Relaxed crystal structures

HgTaS2 (P-6m2), relaxed in LDA:
{"group": "P-6m2", "cell": {"a": 3.226, "c": 8.753}, "sites": [["Hg", "1a", 0, 0, 0], ["Ta", "1d", "1/3", "2/3", 0.5], ["S", "2g", 0, 0, 0.3217]]}
